Relaxed structures: amorphous Ti58Al16Zr16Ge10 oxide

A learned potential made each cell by melting and quenching, and DFT then relaxed it at 0 K.

A cell of the glass, with its volume free (Al6Ge3O67Ti20Zr6), relaxed in r2SCAN+rVV10:
102
Lattice="10.5285 0 0 0 10.5285 0 0 0 10.5285" pbc="T T T"
O 0.886 10.37 0.085
O 9.3 4.549 0.172
O 8.873 9.404 0.301
O 4.181 3.657 0.373
Al 2.233 6.82 0.357
O 3.965 7.151 0.574
O 9.956 2.019 0.655
Ti 8.231 2.759 0.851
O 6.532 3.58 0.877
Ge 2.426 3.989 0.877
Ti 7.304 9.877 1.024
O 6.28 8.037 1.117
O 7.526 1.163 1.308
O 8.299 6.373 1.359
O 0.875 6.665 1.531
Al 1.392 10.159 1.771
Ge 5.069 3.741 1.945
Ti 9.878 5.261 1.861
Ti 4.306 8.565 1.85
O 0.942 3.884 1.968
O 2.509 8.853 2.02
O 5.232 10.143 2.044
O 1.788 1.229 2.31
Ti 6.715 6.687 2.376
O 3.348 4.531 2.455
O 8.78 3.821 2.571
O 0.082 9.418 2.746
O 4.919 2.291 2.854
O 5.791 5.103 2.882
O 7.747 9.828 3.044
O 4.815 7.448 3.138
Ti 0.652 7.568 3.204
Ti 1.006 2.473 3.31
O 9.935 6.331 3.428
O 9.843 1.56 3.523
Al 9.361 10.415 3.528
Zr 5.607 0.653 3.744
O 7.459 7.249 3.813
O 2.183 6.844 4
Zr 3.986 5.791 4.088
O 7.12 2.075 4.392
Ti 8.76 3.141 4.366
O 3.811 10.22 4.619
O 10.513 3.62 4.728
Al 7.69 8.76 4.688
O 2.149 2.379 4.771
O 6.223 9.644 5.147
O 9.117 9.776 5.152
O 7.676 4.453 5.254
O 0.499 8.143 5.276
O 4.88 4.469 5.385
O 4.798 1.79 5.537
Ti 6.075 3.147 5.624
O 4.836 7.102 5.614
Ti 3.114 1.031 5.836
O 0.954 0.5 5.86
Ge 1.768 7.044 5.885
Ti 4.655 8.92 5.916
O 2.784 5.551 5.958
O 9.002 2.304 6.256
O 9.792 5.877 6.332
O 7.748 7.722 6.271
Al 0.026 9.569 6.323
Zr 0.56 2.433 6.395
O 2.852 8.38 6.38
Ti 7.94 5.81 6.52
Ti 4.443 5.722 7.091
O 3.916 10.389 7.193
O 2.438 2.107 7.362
O 6.597 2.956 7.361
O 6.211 5.65 7.363
O 1.225 6.926 7.619
O 5.645 8.729 7.643
O 7.173 0.32 7.741
Ti 7.546 8.877 7.72
O 9.385 9.246 7.723
O 0.9 4.058 7.828
Ti 8.148 1.846 7.856
Ti 10.461 5.653 7.99
O 1.164 9.616 7.974
O 4.067 4.203 8.238
O 8.529 5.107 8.232
Ti 2.667 8.672 8.309
O 10.068 1.558 8.397
O 3.918 6.955 8.379
Al 2.478 3.487 8.497
Ti 5.177 0.069 8.68
O 7.567 7.662 9.058
O 5.025 1.713 9.252
Zr 5.789 3.603 9.355
O 7.768 2.657 9.503
O 9.921 6.815 9.488
Zr 10.352 8.822 9.5
O 3.946 9.379 9.546
Zr 5.464 7.654 9.621
O 1.709 8.066 9.834
O 6.352 9.767 9.91
Ti 0.511 1.526 9.952
O 6.329 5.69 9.967
Ti 8.22 5.953 9.963
O 1.979 2.701 10.079
O 2.099 5.218 10.192

A cell of the glass, with its volume free (Al6Ge4O67Ti20Zr5), relaxed in r2SCAN+rVV10:
102
Lattice="10.6183 0 0 0 10.6183 0 0 0 10.6183" pbc="T T T"
O 7.965 7.219 0.049
O 7.97 4.512 0.142
O 4.184 10.147 0.101
O 1.297 9.832 0.153
O 1.77 5.991 0.257
Zr 5.156 1.376 0.368
O 6.671 0.021 0.466
O 3.069 7.948 0.695
Ti 1.204 7.812 0.939
Ti 8.487 0.072 1.001
O 8.224 2.133 1.044
O 10.156 0.842 1.388
O 3.41 2.087 1.407
Ti 0.689 5.08 1.436
O 9.704 6.145 1.369
O 5.795 3.092 1.537
O 4.505 5.835 1.522
Ti 7.543 3.727 1.647
O 5.748 8.172 1.611
O 10.42 3.433 1.814
Ti 4.192 9.224 1.827
O 8.194 9.097 1.889
Al 0.93 10.45 1.854
Ti 8.296 7.233 2.03
Zr 3.969 3.951 2.223
O 4.879 0.271 2.345
O 7.073 5.909 2.44
O 0.197 8.927 2.405
O 1.142 6.642 2.487
O 2.549 9.856 2.527
O 2.066 4.476 2.695
Ti 3.224 1.074 3.003
O 1.275 1.201 2.994
Ti 5.382 6.759 2.984
Ti 10.212 2.112 3.136
O 8.467 3.86 3.39
O 3.982 8.002 3.406
O 9.161 7.005 3.709
O 8.764 1.105 3.863
O 3.72 2.603 3.928
O 4.717 5.191 3.896
Al 10.451 8.283 4.034
Ti 1.677 5.802 4.128
O 6.527 7.702 4.293
O 0.073 5.175 4.564
Ti 8.741 5.173 4.57
O 3.603 0.226 4.699
O 0.203 2.727 4.666
O 1.408 7.592 4.69
Ti 2.927 9.036 4.774
O 9.212 9.256 4.972
O 6.974 5.17 5.441
Ti 8.593 0.389 5.484
O 1.337 9.822 5.527
O 2.343 4.749 5.597
Al 5.2 4.798 5.559
Ti 7.61 8.169 5.572
Ti 3.752 1.866 5.774
O 8.993 6.837 6.135
O 3.918 8.472 6.059
O 7.056 9.897 6.074
O 4.863 3.196 6.155
Zr 0.561 3.813 6.248
O 9.157 4.321 6.332
O 9.965 0.955 6.511
O 1.962 1.861 6.47
Ge 0.976 0.373 6.729
O 4.403 5.844 6.731
O 7.465 1.591 6.787
O 4.57 0.651 6.959
O 6.73 7.231 7.119
Ti 7.688 5.582 7.194
O 0.885 5.948 7.171
Al 2.698 5.449 7.309
Ti 6.157 0.279 7.521
Ge 10.189 7.016 7.509
Zr 4.677 7.679 7.807
O 10.183 8.705 7.754
O 2.154 3.896 8.056
O 6.933 4.229 8.106
Ge 7.559 2.598 8.263
O 1.032 0.049 8.47
O 9.039 6.074 8.518
O 3.275 9.169 8.478
O 6.044 9.37 8.529
O 3.124 6.517 8.669
O 9.135 2.491 8.97
O 6.298 1.612 9.053
O 3.562 1.604 9.397
Al 10.546 9.403 9.377
Ti 2.741 10.406 9.508
Ge 2.557 3.083 9.563
O 5.227 7.223 9.792
O 8.981 9.994 10.027
O 0.095 7.748 10.117
O 1.119 2.308 10.222
O 10.47 4.568 10.241
Al 9.108 5.845 10.286
Zr 6.624 8.641 10.395
O 3.547 4.209 10.518
Ti 3.625 6.296 10.479
Ti 10.002 2.825 10.583

A cell of the glass, with its volume free (Al4Ge3O64Ti20Zr6), relaxed in r2SCAN+rVV10:
97
Lattice="10.3229 0 0 0 10.3229 0 0 0 10.3229" pbc="T T T"
O 5.651 3.472 0.057
O 6.964 7.917 0.112
O 7.547 5.341 0.218
O 3.193 9.998 0.187
O 5.092 5.892 0.436
O 9.888 6.991 0.355
Al 4.15 7.385 0.422
Ge 3.949 3.41 0.648
O 10.259 4.003 0.57
Ti 1.011 5.924 0.594
O 2.435 6.999 0.609
O 1.298 1.707 0.829
O 2.376 4.305 0.915
O 9.125 0.919 0.986
Ti 8.187 6.927 0.996
Al 7.786 10.085 1.127
Ti 1.467 10.26 1.112
Ti 9.388 2.694 1.562
Zr 4.567 0.071 1.714
O 3.999 2.032 1.749
O 4.966 8.288 1.732
Zr 6.358 4.683 2.02
O 7.965 3.49 2.142
O 6.553 0.51 2.196
O 8.151 8.721 2.213
O 4.29 4.356 2.297
O 0.923 5.706 2.487
O 7.356 6.372 2.544
Al 2.52 4.832 2.645
O 0.363 9.612 2.583
O 2.769 10.115 2.645
O 10.265 2.475 3.138
Ti 5.987 7.592 3.372
O 6.036 3.118 3.486
O 2.414 3.313 3.608
Ti 9.322 9.216 3.604
Ti 4.235 2.808 3.706
O 8.489 0.595 3.924
O 2.911 6.004 3.903
O 5.391 6.022 3.87
O 4.692 1.086 4.024
Ti 6.759 1.393 3.992
O 9.47 7.287 4.111
O 4.77 8.81 4.205
Ti 0.871 2.731 4.586
Zr 1.035 6.47 4.562
Zr 2.93 9.805 4.668
O 1.68 8.35 4.906
O 6.95 7.905 4.994
O 0.534 4.428 5.12
Al 4.106 5.753 5.162
O 2.012 1.183 5.351
O 7.601 2.502 5.399
O 6.61 0.218 5.503
O 4.349 3.964 5.464
O 9.071 9.218 5.609
O 7.791 5.546 5.75
Ti 8.666 7.219 5.792
O 10.018 1.79 5.862
Ti 5.66 8.997 5.945
Ti 8.561 0.665 6.052
O 4.532 7.105 6.303
O 2.441 5.735 6.431
O 10.263 6.467 6.403
Ti 7.777 3.951 6.538
O 4.015 9.686 6.503
Ti 1.173 1.354 7.149
O 1.884 3.179 7.063
Ti 0.683 4.852 7.175
Zr 3.906 3.49 7.427
O 9.353 4.095 7.389
O 10.071 0.007 7.62
Ti 3.328 6.902 7.68
O 7.817 1.28 7.764
O 4.919 1.766 7.779
O 6.21 9.208 7.77
O 6.423 3.873 7.924
O 1.682 7.907 7.958
O 8.996 7.944 8.016
O 2.369 0.483 8.063
O 6.785 6.652 8.211
O 4.222 5.299 8.337
Ge 0.26 8.768 8.423
Zr 4.199 10.135 8.609
O 0.253 2.145 8.765
Ge 7.38 8.322 8.755
Ti 6.414 2.089 9.029
O 1.179 5.035 8.963
O 4.191 8.007 9.051
Ti 9.091 1.049 9.23
Ti 6.126 5.363 9.24
O 3.16 2.904 9.424
O 8.065 9.826 9.666
O 8.017 2.446 9.852
Ti 1.284 3.161 9.907
O 5.586 0.655 9.992
O 0.457 9.577 9.984

A cell of the glass, with its volume free (Al6Ge4O67Ti20Zr5), relaxed in r2SCAN+rVV10:
102
Lattice="10.5969 0 0 0 10.5969 0 0 0 10.5969" pbc="T T T"
O 9.843 2.208 0.109
O 9.046 10.053 0.134
O 6.415 4.064 0.207
O 3.645 8.534 0.406
O 9.579 4.772 0.534
Ti 10.467 0.525 0.571
Ge 2.791 3.061 0.599
O 1.561 9.974 0.679
O 7.18 1.573 0.828
Ti 9.619 6.519 0.795
O 1.421 3.861 1.311
O 4.277 0.184 1.395
Zr 1.74 7.903 1.404
Ti 10.065 3.31 1.485
Al 6.788 3.233 1.735
O 8.471 7.645 1.724
O 3.947 2.706 1.833
O 6.606 9.505 1.782
O 2.928 6.147 1.966
O 0.422 6.407 2.043
O 5.354 7.227 2.135
Ti 4.835 8.977 2.152
Al 7.203 0.544 2.26
O 0.122 1.491 2.25
O 8.406 3.567 2.566
O 0.464 8.888 2.791
O 5.825 4.413 2.935
O 3.037 8.729 2.853
Ti 4.165 1.31 3.042
Ti 1.585 5.153 2.971
Ti 4.525 5.823 3.014
O 6.328 1.947 3.057
O 8.598 10.527 3.102
O 2.46 0.796 3.343
O 0.141 3.894 3.4
Zr 8.706 8.663 3.57
O 5.09 10.254 3.718
O 3.056 4.489 3.82
Ti 1.771 9.736 3.784
Ti 0.32 1.83 4.124
Ti 9.037 4.222 4.331
O 9.09 6.106 4.259
Al 5.974 3.24 4.358
O 1.376 6.41 4.484
O 4.24 6.818 4.519
O 4.461 2.224 4.677
O 0.401 0.096 4.774
O 7.108 8.835 4.811
O 9.438 2.334 5.033
O 1.577 2.541 5.181
O 7.467 3.732 5.335
O 9.914 8.394 5.313
Ge 6.056 10.163 5.269
O 5.12 4.433 5.495
O 2.363 9.074 5.456
Ti 10.435 6.527 5.551
O 7.019 0.999 5.653
Zr 3.162 3.485 5.687
Ti 2.96 7.111 5.763
O 10.255 4.695 5.942
Ti 0.236 9.655 6.388
O 4.844 10.351 6.463
O 2.866 5.38 6.567
Zr 8.194 2.029 6.809
O 1.261 7.317 6.766
O 9.464 0.137 6.871
Ge 6.071 4.726 6.901
Al 3.319 9.749 6.969
O 1.842 0.282 7.097
O 7.016 6.179 7.128
O 3.879 7.959 7.171
O 10.526 2.479 7.628
Al 10.366 4.214 7.643
O 9.707 6.649 7.568
O 6.47 3.21 7.738
O 2.644 3.101 7.752
O 4.799 5.018 8.181
O 0.116 8.964 8.179
Ti 1.38 1.609 8.262
O 8.735 4.272 8.254
Ge 8.273 5.967 8.335
Ti 2.843 4.951 8.428
Ti 0.706 7.191 8.523
O 7.878 1.039 8.631
O 0.948 5.105 8.59
O 8.06 8.798 8.671
Ti 9.17 10.137 8.73
O 3.405 9.791 8.82
O 2.651 6.794 9.132
Ti 4.147 7.968 9.154
O 0.314 0.523 9.316
Ti 5.401 3.603 9.455
O 5.106 1.871 9.609
O 5.656 7.289 9.698
Al 6.579 0.934 9.869
O 5.997 9.897 9.905
O 8.232 6.606 9.951
O 3.571 4.184 10.091
O 2.361 1.662 10.186
O 0.329 7.484 10.385
Zr 7.186 8.433 10.514
Ti 3.185 10.452 10.556

A cell of the glass, with its volume free (Al6Ge3O67Ti20Zr6), relaxed in r2SCAN+rVV10:
102
Lattice="10.5208 0 0 0 10.5208 0 0 0 10.5208" pbc="T T T"
Ti 3.572 0.074 0.138
O 5.394 4.007 0.182
O 8.52 7.558 0.448
O 10.319 9.876 0.851
O 5.251 0.671 0.958
Al 4.066 7.291 0.973
Ti 8.717 2.591 1.129
O 5.782 8.33 1.088
Zr 1.059 1.386 1.279
O 1.771 3.194 1.407
O 7.848 5.152 1.428
O 2.832 6.014 1.534
O 6.801 2.678 1.576
O 8.413 0.863 1.817
Al 6.173 4.537 1.841
O 2.883 0.378 1.865
O 5.305 6.103 2.012
O 0.191 5.734 2.145
Ti 1.721 4.797 2.237
O 9.549 3.207 2.557
Zr 9.015 6.595 2.563
O 3.825 8.044 2.611
Ti 9.553 10.014 2.636
Ti 6.653 1.175 2.865
O 9.931 8.297 2.897
O 6.681 9.896 2.975
O 0.439 0.558 3.1
Ti 5.716 8.329 3.091
Al 3.927 6.114 3.175
O 3.53 4.357 3.357
O 4.969 1.592 3.506
Ti 3.613 0.428 3.624
O 6.287 4.226 3.6
O 7.486 7.66 3.829
O 1.123 4.178 4.126
O 2.374 6.621 4.074
Al 9.887 3.676 4.278
O 4.608 9.536 4.265
O 7.503 1.825 4.373
O 9.661 5.7 4.421
O 2.475 1.846 4.506
O 4.899 6.947 4.467
O 8.887 10.11 4.481
O 2.205 9.93 4.562
Ge 2.94 3.556 4.796
Ti 3.101 8.284 4.78
Al 1.011 0.8 4.852
O 10.215 2.054 5.015
Ti 0.962 6.075 5.187
Ge 8.054 8.713 5.298
Zr 6.506 3.618 5.37
O 8.583 3.886 5.589
Ti 8.692 1.237 5.817
O 4.451 3.109 5.847
O 1.241 7.826 5.89
O 2.507 4.828 6.002
O 6.865 5.755 5.959
Al 5.52 7.037 6.113
O 9.08 7.585 6.17
O 6.491 8.573 6.21
Ti 8.677 5.733 6.282
O 3.889 8.088 6.41
O 0.483 0.246 6.483
O 7.05 1.828 6.747
O 0.184 5.432 6.719
O 8.284 10.139 6.733
O 4.763 0.484 7.084
Ti 0.633 9.052 7.287
O 2.286 2.174 7.357
Ti 4.074 2.066 7.5
O 4.875 6.216 7.561
O 9.277 2.162 7.672
Zr 6.522 10.198 7.736
Ti 2.271 4.396 7.824
O 6.434 3.916 7.949
O 2.173 9.2 8.041
O 8.796 5.566 8.183
Ge 7.699 2.713 8.312
O 2.086 6.156 8.428
Zr 3.603 7.768 8.448
Zr 0.564 1.626 8.509
O 3.865 3.879 8.499
Ti 0.141 5.919 8.633
O 0.811 3.799 8.676
O 10.421 7.79 8.715
O 10.282 10.25 8.748
O 5.498 8.743 8.795
Ti 5.236 5.123 9.025
O 6.91 1.376 9.26
O 4.264 1.51 9.412
O 7.831 9.419 9.386
O 6.763 6.287 9.557
O 8.167 3.549 9.912
O 4.277 6.453 9.939
Ti 9.592 9.049 9.927
O 1.938 0.841 10.032
Ti 8.352 5.428 10.125
Ti 6.773 8.059 10.153
O 10.151 5.545 10.294
O 3.393 8.79 10.45
O 10.118 1.984 10.494
Ti 5.668 2.115 10.471

A cell of the glass, with its volume free (Al6Ge4O67Ti20Zr5), relaxed in r2SCAN+rVV10:
102
Lattice="10.5414 0 0 0 10.5414 0 0 0 10.5414" pbc="T T T"
O 4.219 1.451 0.167
Ti 1.319 3.75 0.199
O 1.883 5.511 0.26
Ti 5.47 6.987 0.276
Ge 10.145 9.002 0.268
Ti 8.342 1.849 0.433
Ti 8.727 5.672 0.372
O 9.308 7.447 0.38
Ti 5.852 0.199 0.546
O 8.225 3.734 0.919
O 1.253 8.54 0.934
O 7.042 6.41 1.037
O 2.279 0.432 1.123
O 5.511 8.706 1.136
O 7.496 0.206 1.338
Zr 2.521 7.049 1.337
O 5.159 3.473 1.675
O 2.588 3.205 1.819
O 0.416 3.965 1.831
O 4.437 6.278 1.851
O 10.234 10.05 1.856
O 9.222 1.927 2.131
Ti 3.437 1.62 2.157
O 4.904 0.281 2.259
O 9.107 5.601 2.258
Al 9.261 3.752 2.398
Ti 1.395 9.949 2.486
Al 4.963 4.847 2.776
O 3.004 8.566 2.846
Ti 4.808 9.037 2.824
Al 1.813 4.39 3.026
O 1.655 6.208 3.048
Zr 7.764 7.004 3.009
Zr 8.517 0.248 3.2
O 8.401 8.805 3.209
O 2.088 0.915 3.425
O 6.539 5.165 3.513
O 5.896 7.873 3.749
O 3.537 4.646 3.861
O 4.128 2.004 4.007
O 6.965 0.994 4.074
O 9.057 3.646 4.241
O 0.908 9.162 4.199
O 1.183 3.291 4.286
Al 5.385 0.981 4.747
Zr 2.049 7.5 4.705
O 4.693 9.847 4.668
O 9.799 0.888 4.818
Al 2.537 2.145 4.793
O 8.441 6.497 4.897
O 3.974 7.054 5.241
Ti 10.27 2.648 5.271
Zr 7.448 4.707 5.26
Ge 5.236 8.341 5.531
O 5.485 4.33 5.74
Ti 3.829 4.927 5.768
O 1.696 5.881 5.796
Ti 0.38 10.191 5.906
O 1.455 1.409 5.978
O 2.958 3.34 6.19
O 6.875 8.47 6.199
O 9.573 8.95 6.285
O 5.462 1.451 6.405
O 1.731 8.87 6.55
Ti 8.565 7.414 6.667
O 7.907 3.235 6.762
O 7.1 5.974 6.909
O 10.487 3.348 6.975
O 4.643 8.738 7.195
O 9.762 6.077 7.318
Ge 6.705 2.054 7.405
Al 0.938 5.724 7.363
O 10.539 0.401 7.543
Ti 1.842 2.596 7.606
O 4.241 5.507 7.655
O 7.607 0.562 7.805
O 3.135 1.51 8.124
Ti 6.189 8.817 8.139
Ti 6.104 5.247 8.248
Ti 9.088 10.071 8.249
O 1.782 4.432 8.267
O 8.127 8.405 8.28
Ge 1.74 8.58 8.311
O 1.904 6.842 8.374
O 5.89 3.279 8.474
Ti 9.196 3.963 8.472
O 6.041 7.17 9.025
O 0.121 8.79 9.015
O 7.842 5.065 9.199
O 8.923 2.417 9.263
Ti 3.24 5.481 9.257
O 2.69 9.673 9.255
O 5.78 9.982 9.452
O 1.232 2.144 9.653
Ti 2.661 0.861 9.781
O 10.208 4.639 9.887
O 3.306 3.69 9.976
O 5.197 5.141 10.02
O 3.652 7.169 10.146
O 9.216 10.433 10.082
Ti 5.114 3.24 10.435
O 6.552 1.902 10.481
